Relaxed structures from a DFT study of an O vacancy near the interface of amorphous Al2O3 on amorphous InGa3Zn2O8

They can include metastable forms and reference structures, such as a clean host or a free molecule. Learned potentials proposed many of the starting structures, and made any amorphous part.

A periodic cell (Al52Ga30In10O157Zn20), relaxed in r2SCAN:
269
Lattice="11 0 0 0 11 0 0 0 25.3497" pbc="T T T"
Ga 8.367 3.929 0.242
O 7.87 9.368 0.246
O 0.272 9.895 0.284
In 2.505 3.901 0.443
Zn 7.586 0.32 0.724
Zn 3.593 0.659 0.671
O 5.606 7.213 0.773
Ga 5.534 5.229 0.957
Ga 3.416 7.346 1.006
Ga 9.588 9.07 0.96
O 3.68 5.474 1.144
O 5.789 3.177 1.206
O 8.962 5.474 1.196
O 1.501 7.723 1.198
In 0 6.178 1.294
O 8.989 2.834 1.606
O 3.003 2.278 1.659
Zn 10.931 2.846 1.699
O 3.306 10.068 1.695
O 0.372 0.969 1.752
Zn 1.448 9.718 1.895
O 6.299 0.335 2.189
O 9.005 10.539 2.161
O 0.819 4.425 2.33
O 9.901 7.804 2.39
Ga 6.086 2.085 2.615
O 6.018 5.49 2.784
Zn 8.335 6.422 2.814
O 3.897 7.803 2.788
O 7.266 7.991 3.11
Ga 10.333 0.347 3.169
Zn 8.714 3.72 3.263
Ga 5.618 7.278 3.266
Ga 2.878 1.989 3.437
Ga 3.842 9.805 3.428
In 7.307 10.004 3.496
O 0.447 9.842 3.625
O 7.356 2.445 3.9
O 4.693 2.514 3.862
Zn 4.803 4.551 3.899
O 0.972 6.661 3.875
Ga 10.812 8.08 4.001
O 2.923 0.319 4.094
Ga 1.304 4.745 4.092
O 10.077 1.816 4.29
O 8.757 5.251 4.34
Zn 2.812 7.093 4.387
O 5.42 9.714 4.369
O 1.806 2.877 4.583
O 3.131 5.153 4.672
O 8.687 10.649 4.967
O 5.123 7.179 5.098
O 2.923 8.909 5.062
Ga 8.366 1.52 5.175
Zn 1.661 10.48 5.198
Ga 5.493 2.418 5.579
O 5.96 4.206 5.6
O 0.556 4.588 5.827
O 10.308 8.088 5.76
Zn 10.792 2.762 5.927
Ga 4.619 8.808 5.939
O 6.7 1.128 6.049
In 7.866 4.931 6.254
Zn 4.892 5.801 6.351
O 8.815 2.815 6.505
In 2.476 3.749 6.55
Zn 10.817 6.207 6.602
O 0.597 10.406 6.738
O 4.088 2.352 6.77
In 9.234 9.645 6.782
O 4.622 10.431 6.929
O 1.486 6.976 7.256
O 7.209 9.178 7.293
Ga 6.388 10.803 7.298
Ga 0.867 8.652 7.409
O 1.021 2.374 7.516
O 9.259 5.713 7.499
O 6.391 6.002 7.582
O 3.752 4.996 7.69
O 4.326 8.033 7.733
O 8.982 0.262 8.188
Zn 1.456 0.412 8.291
Ga 4.466 1.834 8.495
In 8.094 2.195 8.49
Zn 2.992 6.63 8.483
O 10.285 8.763 8.461
O 2.116 9.385 8.631
Ga 3.966 9.835 8.599
O 6.184 1.096 8.666
In 6.248 7.78 8.781
Ga 5.514 4.8 8.898
O 7.183 3.982 9.007
O 3.29 0.594 9.058
Ga 0.377 2.759 9.235
Zn 8.845 5.18 9.296
O 9.657 3.273 9.562
O 4.565 3.266 9.655
O 1.633 3.981 9.826
O 5.445 9.595 9.752
Ga 9.651 0.02 9.946
O 0.271 0.967 9.884
O 5.055 6.264 9.939
O 7.902 7.186 9.934
Ga 9.602 7.891 9.914
O 10.309 6.27 10.322
O 2.459 6.826 10.418
Zn 1.923 8.746 10.351
Zn 6.323 0.19 10.529
O 8.181 1.044 10.603
Ga 3.142 3.429 10.777
O 9.741 9.459 11.016
In 0.943 5.464 11.225
O 2.527 1.919 11.617
Ga 4.143 6.616 11.577
In 9.076 2.681 11.653
Zn 7.584 6.363 11.731
O 5.349 1.071 11.985
O 3.41 4.818 12.001
O 10.994 3.518 12.055
O 8.157 4.549 12.129
O 5.841 7.068 12.344
Zn 3.609 0.539 12.404
Ga 0.885 1.772 12.447
Ga 2.076 9.059 12.547
O 10.239 1.018 12.75
Ga 9.71 9.111 12.891
O 3.345 7.705 13.037
O 8.344 7.869 12.97
O 0.45 8.39 13.248
O 0.651 5.647 13.304
Ga 6.181 1.872 13.389
O 2.124 10.778 13.394
Ga 6.59 8.315 13.512
O 8.016 2.148 13.599
O 5.969 3.692 13.64
Zn 4.133 4.25 13.67
Al 7.802 4.142 13.818
O 6.489 10.108 13.779
Al 0.151 4.056 13.883
O 1.254 2.641 14.006
Al 0.646 7.028 14.362
O 9.626 10.059 14.471
Ga 9.421 0.964 14.558
O 9.502 4.029 14.582
O 7.462 5.639 14.791
Al 3.713 7.533 14.831
O 4.185 5.744 14.987
O 5.473 1.401 15.089
O 5.737 7.654 15.111
O 3.375 9.293 15.2
Al 2.051 10.474 15.17
O 2.074 6.823 15.322
Al 6.424 10.883 15.33
O 3.281 3.455 15.431
O 10.296 7.263 15.436
Al 5.85 5.833 15.626
Al 1.46 2.502 15.768
O 0.829 4.298 15.763
Al 2.533 5.13 15.831
Al 8.706 6.531 15.786
O 8.014 0.428 15.902
O 10.509 1.913 15.9
O 2.329 0.975 15.997
Al 9.942 9.02 15.958
O 0.677 9.703 16.032
Al 4.772 2.741 16.129
O 8.251 8.271 16.109
Al 9.784 3.567 16.374
O 5.804 4.17 16.476
O 5.733 9.839 16.55
Al 6.592 8.256 16.752
Al 4.088 9.35 16.831
O 9 5.185 16.939
O 8.101 2.893 16.972
O 4.118 7.635 17.087
O 6.742 6.404 17.167
Al 7.324 4.443 17.374
Al 8.004 1.227 17.477
O 4.365 1.986 17.641
O 2.619 5.284 17.587
O 1.6 2.588 17.731
O 2.915 10.239 17.663
Al 1.169 9.649 17.769
Al 2.744 1.066 17.902
Al 2.898 6.956 18.149
O 10.25 9.146 18.107
O 10.386 3.494 18.178
O 1.459 7.977 18.214
O 6.585 0.64 18.343
Al 1.26 4.34 18.365
O 9.412 0.841 18.481
Al 10.976 1.823 18.514
O 6.902 8.562 18.484
O 0.948 0.243 18.573
O 0.195 5.746 18.589
Al 9.528 5.08 18.943
Al 7.312 6.86 18.942
Al 10.82 7.457 18.945
O 7.563 4.81 19.092
O 9.063 6.889 19.069
Al 5.196 1.593 19.202
Al 9.52 10.276 19.347
Al 6.437 10.087 19.403
O 4.77 9.38 19.634
O 3.457 0.982 19.659
O 3.499 6.801 19.782
O 6.029 2.933 20.135
O 1.956 4.25 20.078
O 6.012 6.462 20.091
O 0.538 1.928 20.232
O 8.028 10.112 20.233
Al 1.053 0.179 20.47
Al 6.209 4.723 20.537
O 5.76 0.485 20.627
Al 4.956 7.854 20.624
O 2.176 9.771 20.593
O 9.848 4.725 20.67
O 0.258 7.522 20.667
Al 3.852 10.517 20.669
Al 3.001 5.505 20.843
O 10.51 10.346 20.772
Al 1.367 3.039 21.259
O 4.435 4.621 21.408
Al 6.637 1.832 21.485
Al 0.098 5.856 21.533
Al 1.797 8.17 21.534
O 6.307 8.618 21.588
O 1.851 6.26 21.939
O 3.657 8.194 21.889
Al 7.68 9.58 21.894
O 8.32 2.359 21.979
O 7.255 4.898 22.038
Al 8.946 4.229 22.152
O 1.076 0.435 22.267
O 2.754 2.466 22.266
O 0.459 3.985 22.401
O 3.984 10.938 22.484
Al 10.697 10.194 22.593
Al 4.2 3.407 22.682
O 9.168 9.066 22.722
O 7.173 0.11 22.846
O 9.837 6.059 22.765
O 5.694 2.473 22.852
Al 2.552 0.834 23.047
O 0.886 8.845 23.04
Al 8.511 1.363 23.465
Al 6.644 5.78 23.459
O 5.067 6.395 23.468
Al 4.274 7.915 23.491
Al 5.447 10.805 23.526
Al 9.309 7.49 23.57
O 10.015 0.481 23.877
O 9.307 3.793 23.954
Al 0.075 3.973 24.086
O 7.637 7.129 24.058
O 5.451 9.145 24.149
O 4.099 3.496 24.441
O 2.942 8.023 24.64
O 2.143 0.547 24.698
Al 5.752 2.589 24.78
O 6.699 4.601 24.846
Al 1.113 8.392 24.788
O 5.161 0.864 24.899
O 7.577 1.911 24.875
O 0.956 5.17 25.016
O 10.327 7.7 25.013
O 0.55 2.594 25.084
Al 6.64 8.21 25.094
Al 0.437 0.75 25.233

A periodic cell (Al52Ga30In10O157Zn20, charge +2), relaxed in HSE06:
269
Lattice="11 0 0 0 11 0 0 0 25.3497" pbc="T T T"
Ga 8.358 3.857 0.203
O 7.875 9.368 0.219
O 0.283 9.892 0.314
In 2.522 3.847 0.389
Zn 7.512 0.285 0.691
Zn 3.591 0.715 0.724
Ga 5.578 5.194 0.925
O 5.897 7.144 0.904
Ga 9.572 9.088 0.937
Ga 3.211 7.208 0.987
O 3.711 5.431 1.054
O 8.854 5.447 1.142
In 10.856 6.136 1.149
O 5.772 3.149 1.208
O 1.398 7.697 1.189
O 8.992 2.83 1.613
O 0.342 1.003 1.736
Zn 10.942 2.894 1.689
O 2.922 2.332 1.768
Zn 1.468 9.659 1.918
O 3.159 10.46 2.131
O 6.305 0.349 2.199
O 8.999 10.483 2.212
O 9.823 7.742 2.324
O 0.642 4.553 2.393
Ga 6.041 2.08 2.638
O 3.872 7.806 2.609
O 5.986 5.454 2.787
Zn 8.225 6.399 2.768
Ga 5.602 7.312 2.951
Ga 10.341 0.351 3.132
Zn 8.63 3.697 3.246
O 7.234 8.005 3.281
Ga 2.738 2.032 3.546
In 7.252 10.025 3.514
O 0.409 9.812 3.651
Ga 3.688 10.215 3.828
O 4.628 2.485 3.906
Zn 4.786 4.547 3.907
Ga 10.724 8.036 3.878
O 7.283 2.423 3.967
O 1.067 6.82 3.963
Ga 1.242 4.936 4.102
O 10.036 1.733 4.326
O 8.699 5.244 4.303
Zn 2.988 7.172 4.263
O 5.371 9.962 4.478
O 1.661 3.069 4.582
O 2.69 0.574 4.685
O 3.134 5.198 4.684
O 5.039 7.295 5.037
O 2.967 8.961 5.087
O 8.511 10.627 5.097
Ga 8.359 1.525 5.239
Zn 1.194 9.589 5.503
Ga 5.477 2.441 5.592
O 5.904 4.234 5.667
O 10.442 8.28 5.707
Zn 10.811 2.931 5.782
O 0.57 4.841 5.914
Ga 4.706 8.887 5.972
In 7.862 4.979 6.214
O 6.733 1.312 6.264
Zn 4.872 5.906 6.291
O 8.872 2.91 6.484
In 2.452 3.963 6.518
Zn 2.414 0.846 6.682
O 3.978 2.305 6.786
Zn 10.906 6.464 6.8
In 9.057 9.416 6.758
O 4.762 10.475 7.025
O 1.115 2.409 7.31
O 7.077 9.075 7.295
O 1.347 10.291 7.261
O 9.168 5.983 7.41
Ga 6.574 10.86 7.412
O 6.3 6.09 7.587
O 3.714 5.115 7.676
O 1.321 7.265 7.875
O 4.138 8.176 7.902
O 8.666 0.198 8.036
Ga 4.515 1.844 8.518
In 8.07 2.26 8.454
Ga 1.02 8.935 8.46
O 10.128 9.051 8.642
Zn 2.972 6.646 8.738
Ga 4.147 9.863 8.7
O 6.169 1.116 8.794
Ga 5.443 4.832 8.825
O 3.308 0.513 8.949
O 7.134 4.038 8.883
In 6.187 7.771 8.857
Ga 0.365 2.646 9.006
Zn 8.818 5.218 9.161
O 9.695 3.293 9.423
O 4.485 3.292 9.604
Ga 9.543 10.887 9.742
O 0.098 0.932 9.758
O 1.586 3.841 9.773
O 4.871 6.267 9.901
O 5.555 9.605 9.868
O 7.817 7.154 9.968
Ga 9.469 7.92 10.022
Zn 1.845 0.292 10.184
O 10.219 6.289 10.234
O 1.898 9.342 10.156
O 8.239 1.054 10.525
Zn 6.393 0.23 10.645
O 2.263 6.647 10.694
Ga 3.078 3.36 10.778
In 0.686 5.245 11.149
O 9.591 9.492 11.052
O 2.477 1.704 11.46
In 9.197 2.57 11.648
Ga 4.253 6.402 11.666
Ga 1.952 8.193 11.683
Zn 7.674 6.259 11.781
O 3.56 4.626 12.02
O 5.343 1.084 12.064
O 0.035 3.426 12.084
O 8.254 4.451 12.1
O 5.921 6.93 12.367
Zn 3.714 0.477 12.684
Ga 1.018 1.531 12.714
O 10.291 0.973 12.811
O 3.405 7.718 12.8
O 8.4 7.82 12.945
O 0.518 8.291 12.884
Ga 9.734 9.104 12.88
O 0.632 5.61 13.224
O 2.047 10.947 13.335
Ga 6.26 1.884 13.423
Ga 6.657 8.259 13.49
O 8.087 2.102 13.58
O 6.061 3.686 13.643
Zn 4.196 4.143 13.738
O 6.547 10.065 13.739
Al 7.883 4.106 13.801
Al 0.209 4.033 13.889
O 1.421 2.707 13.998
Al 0.675 7.04 14.196
O 9.7 10.006 14.466
Ga 9.458 0.93 14.581
O 9.556 4.016 14.579
Al 3.726 7.552 14.675
O 7.513 5.622 14.753
O 4.215 5.758 14.902
O 5.516 1.371 15.081
O 2.108 6.836 15.143
O 5.77 7.641 15.057
O 3.428 9.316 15.055
Al 2.054 10.453 15.067
O 10.342 7.278 15.285
Al 6.481 10.844 15.295
O 3.352 3.458 15.466
Al 5.883 5.825 15.578
O 0.894 4.306 15.731
Al 8.779 6.502 15.712
Al 1.546 2.513 15.78
Al 2.568 5.169 15.788
O 8.059 0.407 15.884
O 10.569 1.915 15.851
O 2.351 0.94 15.955
Al 9.994 8.979 15.963
O 0.739 9.646 15.978
O 8.306 8.217 16.091
Al 4.831 2.72 16.151
Al 9.821 3.549 16.366
O 5.849 4.16 16.436
O 5.779 9.806 16.502
Al 6.635 8.223 16.726
Al 4.117 9.333 16.707
O 9.047 5.185 16.906
O 8.141 2.886 16.953
O 4.115 7.635 17.013
O 6.746 6.384 17.139
Al 7.365 4.453 17.335
Al 8.043 1.219 17.463
O 2.631 5.32 17.54
O 4.403 1.954 17.636
O 2.976 10.202 17.603
O 1.653 2.575 17.704
Al 1.228 9.629 17.717
Al 2.786 1.02 17.875
O 10.28 9.132 18.046
O 10.438 3.48 18.15
Al 2.946 6.975 18.136
O 1.487 7.967 18.204
O 6.625 0.627 18.326
Al 1.304 4.339 18.337
O 9.462 0.822 18.447
O 1.011 0.217 18.536
Al 0.032 1.804 18.49
O 6.929 8.541 18.453
O 0.228 5.729 18.595
Al 9.559 5.07 18.928
Al 7.342 6.84 18.916
Al 10.854 7.443 18.933
O 9.095 6.876 19.047
O 7.591 4.804 19.059
Al 5.228 1.57 19.197
Al 9.553 10.255 19.313
Al 6.471 10.071 19.365
O 3.497 0.943 19.637
O 4.826 9.359 19.666
O 3.547 6.791 19.765
O 2.012 4.232 20.048
O 6.037 2.93 20.134
O 6.059 6.456 20.093
O 0.597 1.898 20.201
O 8.056 10.076 20.207
Al 1.105 0.15 20.446
Al 6.242 4.715 20.522
O 5.801 0.477 20.617
Al 4.999 7.84 20.642
O 2.228 9.747 20.603
O 9.862 4.703 20.656
O 0.28 7.512 20.655
O 10.552 10.331 20.731
Al 3.9 10.504 20.669
Al 3.034 5.499 20.824
Al 1.413 3.02 21.223
O 4.465 4.636 21.443
Al 6.651 1.829 21.477
Al 0.123 5.834 21.498
Al 1.823 8.145 21.521
O 6.324 8.588 21.65
O 1.867 6.239 21.909
O 3.683 8.127 21.913
Al 7.693 9.572 21.874
O 8.331 2.337 21.976
O 7.271 4.881 22.033
Al 8.963 4.21 22.136
O 2.782 2.428 22.242
O 1.103 0.409 22.255
O 0.5 3.957 22.367
O 4.014 10.91 22.494
Al 10.72 10.187 22.553
Al 4.219 3.37 22.66
O 9.194 9.065 22.681
O 9.882 6.03 22.752
O 7.191 0.079 22.863
O 5.705 2.435 22.852
Al 2.574 0.803 23.045
O 0.896 8.834 23.027
Al 8.525 1.336 23.453
Al 6.655 5.754 23.454
Al 9.328 7.481 23.499
Al 4.275 7.911 23.528
Al 5.466 10.775 23.543
O 5.101 6.413 23.648
O 10.042 0.471 23.87
O 9.337 3.765 23.936
Al 0.102 3.951 24.042
O 7.674 7.103 24.002
O 5.442 9.125 24.214
O 4.093 3.427 24.423
O 2.173 0.534 24.715
O 2.919 8.028 24.677
Al 5.765 2.566 24.764
O 6.689 4.526 24.808
Al 1.075 8.408 24.766
O 5.175 0.834 24.932
O 7.594 1.899 24.867
O 0.973 5.138 25.006
O 10.308 7.714 24.971
O 0.594 2.597 25.077
Al 6.688 8.161 25.056
Al 0.45 0.749 25.226

A periodic cell (Al52Ga30In10O157Zn20, charge +2), relaxed in HSE06:
269
Lattice="11 0 0 0 11 0 0 0 25.3497" pbc="T T T"
Ga 8.361 3.871 0.204
O 7.882 9.373 0.214
O 0.287 9.896 0.314
In 2.522 3.849 0.395
Zn 7.547 0.298 0.707
Zn 3.586 0.721 0.732
Ga 5.579 5.199 0.926
O 5.881 7.151 0.884
Ga 9.576 9.089 0.937
O 3.713 5.436 1.046
Ga 3.227 7.216 0.977
O 8.859 5.462 1.133
O 5.772 3.154 1.207
In 10.865 6.144 1.154
O 1.409 7.702 1.178
O 8.993 2.843 1.611
O 0.338 1.009 1.737
Zn 10.945 2.899 1.695
O 2.92 2.337 1.777
Zn 1.471 9.655 1.922
O 3.155 10.468 2.139
O 6.312 0.359 2.192
O 9.003 10.495 2.204
O 9.832 7.749 2.324
O 0.645 4.559 2.395
Ga 6.044 2.087 2.64
O 3.876 7.811 2.603
O 5.991 5.466 2.781
Zn 8.229 6.404 2.768
Ga 5.603 7.323 2.959
Ga 10.342 0.359 3.137
Zn 8.638 3.702 3.255
O 7.24 8.018 3.256
In 7.256 10.037 3.511
Ga 2.742 2.042 3.56
O 0.407 9.817 3.651
Ga 3.689 10.232 3.836
O 4.634 2.492 3.909
Zn 4.797 4.556 3.91
O 1.074 6.828 3.95
Ga 10.726 8.038 3.885
O 7.29 2.429 3.963
Ga 1.25 4.946 4.106
O 10.04 1.748 4.324
O 8.703 5.254 4.305
Zn 2.993 7.181 4.257
O 5.376 9.968 4.464
O 1.663 3.084 4.586
O 2.69 0.584 4.703
O 3.143 5.211 4.681
O 5.056 7.305 5.026
O 2.978 8.966 5.086
O 8.526 10.637 5.085
Ga 8.364 1.537 5.242
Zn 1.208 9.613 5.492
Ga 5.482 2.454 5.6
O 5.915 4.247 5.659
O 10.443 8.274 5.71
Zn 10.818 2.945 5.793
O 0.579 4.863 5.918
Ga 4.726 8.898 5.966
In 7.868 4.993 6.225
O 6.742 1.325 6.264
Zn 4.88 5.916 6.285
O 8.879 2.924 6.484
In 2.456 3.978 6.529
Zn 2.405 0.859 6.723
In 9.06 9.421 6.748
O 3.989 2.333 6.787
Zn 10.916 6.476 6.818
O 4.793 10.485 7.01
O 1.124 2.429 7.314
O 7.083 9.078 7.285
O 1.325 10.291 7.252
O 9.174 5.996 7.424
Ga 6.598 10.874 7.424
O 6.302 6.102 7.585
O 3.721 5.138 7.673
O 1.31 7.277 7.928
O 4.138 8.194 7.888
O 8.639 0.207 8.024
Ga 4.511 1.869 8.523
In 8.077 2.276 8.46
Ga 1.014 8.961 8.479
O 10.114 9.078 8.646
Zn 2.985 6.67 8.74
Ga 4.157 9.887 8.678
O 6.165 1.138 8.801
Ga 5.438 4.845 8.83
In 6.182 7.785 8.847
O 3.285 0.528 8.875
O 7.133 4.054 8.876
Ga 0.384 2.666 9.024
Zn 8.844 5.213 9.17
O 9.702 3.306 9.414
O 4.474 3.31 9.617
O 0.105 0.928 9.705
O 1.586 3.913 9.744
Ga 9.553 10.898 9.724
O 4.864 6.287 9.898
O 5.552 9.621 9.857
O 7.799 7.177 9.983
Ga 9.451 7.941 10.017
Zn 1.881 0.325 10.204
O 10.214 6.324 10.249
O 1.882 9.375 10.173
O 8.26 1.065 10.527
Zn 6.367 0.277 10.643
O 2.307 6.706 10.748
Ga 3.044 3.361 10.785
O 9.586 9.505 11.057
In 0.703 5.301 11.15
O 2.407 1.746 11.396
In 9.258 2.558 11.645
Ga 4.2 6.418 11.659
Ga 1.97 8.268 11.719
Zn 7.639 6.238 11.753
O 3.544 4.638 12.022
O 5.329 0.952 12.134
O 10.981 3.554 12.063
O 8.212 4.438 12.086
O 5.886 6.885 12.379
O 10.439 0.987 12.846
Ga 1.248 1.371 12.8
O 3.439 7.81 12.845
O 0.514 8.307 12.902
Ga 9.734 9.102 12.873
O 8.344 7.867 12.953
Zn 4.275 10.68 13.249
O 0.703 5.625 13.251
Ga 6.248 1.884 13.384
O 2.268 10.854 13.376
Ga 6.604 8.187 13.503
O 8.101 2.06 13.55
O 6.058 3.668 13.672
Zn 4.178 4.125 13.724
Al 0.205 4.028 13.832
Al 7.884 4.098 13.788
O 6.186 9.993 13.796
O 1.411 2.703 13.987
Al 0.694 7.054 14.21
O 9.662 10.009 14.459
Ga 9.5 0.948 14.555
O 9.556 4.012 14.563
O 7.508 5.615 14.75
Al 3.748 7.545 14.757
O 4.207 5.742 14.913
O 5.493 1.348 15.073
O 5.768 7.611 15.097
O 3.518 9.359 15.084
Al 2.079 10.444 15.114
O 2.114 6.865 15.183
O 10.336 7.28 15.272
Al 6.452 10.847 15.35
O 3.341 3.454 15.467
Al 5.881 5.789 15.589
O 0.879 4.302 15.733
Al 8.784 6.488 15.7
Al 1.535 2.523 15.771
Al 2.553 5.161 15.784
O 8.045 0.395 15.863
O 10.571 1.913 15.861
O 2.334 0.95 15.965
Al 9.984 8.977 15.952
O 0.739 9.631 15.968
Al 4.817 2.711 16.144
O 8.303 8.204 16.089
Al 9.837 3.558 16.352
O 5.849 4.138 16.447
O 5.802 9.784 16.56
Al 6.655 8.192 16.753
Al 4.143 9.333 16.787
O 8.149 2.879 16.938
O 9.048 5.182 16.9
O 4.074 7.625 16.991
O 6.739 6.362 17.154
Al 7.372 4.437 17.339
Al 8.044 1.214 17.45
O 2.623 5.307 17.537
O 4.399 1.936 17.628
O 2.945 10.205 17.589
O 1.646 2.576 17.709
Al 1.2 9.626 17.722
Al 2.769 1.028 17.88
O 10.273 9.134 18.038
Al 2.917 6.958 18.131
O 10.433 3.482 18.151
O 1.472 7.966 18.209
O 6.628 0.62 18.322
Al 1.3 4.332 18.341
O 9.461 0.823 18.434
O 0.998 0.217 18.536
Al 0.025 1.807 18.488
O 6.934 8.51 18.48
O 0.23 5.726 18.598
Al 9.565 5.058 18.935
Al 7.344 6.809 18.937
Al 10.846 7.435 18.942
O 7.597 4.789 19.065
O 9.096 6.863 19.055
Al 5.227 1.557 19.191
Al 9.557 10.264 19.309
Al 6.47 10.052 19.38
O 3.487 0.938 19.632
O 4.799 9.354 19.612
O 3.543 6.782 19.75
O 2.01 4.23 20.05
O 6.037 2.909 20.136
O 6.049 6.433 20.099
O 0.593 1.9 20.2
O 8.065 10.099 20.2
Al 1.105 0.153 20.447
Al 6.229 4.694 20.532
O 5.785 0.455 20.607
Al 4.99 7.836 20.611
O 2.223 9.746 20.596
O 9.867 4.696 20.663
O 0.276 7.508 20.66
O 10.554 10.33 20.728
Al 3.899 10.496 20.661
Al 3.035 5.495 20.823
Al 1.413 3.018 21.226
O 4.462 4.621 21.436
Al 6.65 1.802 21.482
Al 0.127 5.827 21.51
Al 1.82 8.147 21.52
O 6.324 8.621 21.574
O 1.875 6.244 21.907
O 3.689 8.136 21.892
Al 7.697 9.584 21.863
O 8.329 2.336 21.97
O 7.268 4.874 22.033
Al 8.956 4.202 22.135
O 2.78 2.423 22.241
O 1.101 0.411 22.254
O 0.512 3.966 22.371
O 4.01 10.907 22.488
Al 10.718 10.19 22.554
Al 4.217 3.363 22.662
O 9.19 9.069 22.676
O 7.184 0.094 22.843
O 9.882 6.03 22.757
O 5.702 2.425 22.85
Al 2.573 0.801 23.046
O 0.896 8.838 23.024
Al 8.529 1.348 23.455
Al 6.654 5.754 23.451
Al 9.329 7.484 23.499
Al 4.276 7.912 23.511
Al 5.461 10.785 23.541
O 5.097 6.411 23.61
O 10.04 0.474 23.868
O 9.338 3.755 23.931
Al 0.103 3.952 24.044
O 7.668 7.112 23.987
O 5.458 9.123 24.181
O 4.093 3.428 24.423
O 2.172 0.534 24.716
O 2.927 8.036 24.665
Al 5.762 2.563 24.768
O 6.691 4.533 24.807
Al 1.08 8.413 24.765
O 5.162 0.836 24.93
O 7.591 1.897 24.867
O 0.972 5.139 25.007
O 10.311 7.72 24.968
O 0.596 2.599 25.077
Al 6.692 8.17 25.053
Al 0.452 0.752 25.232
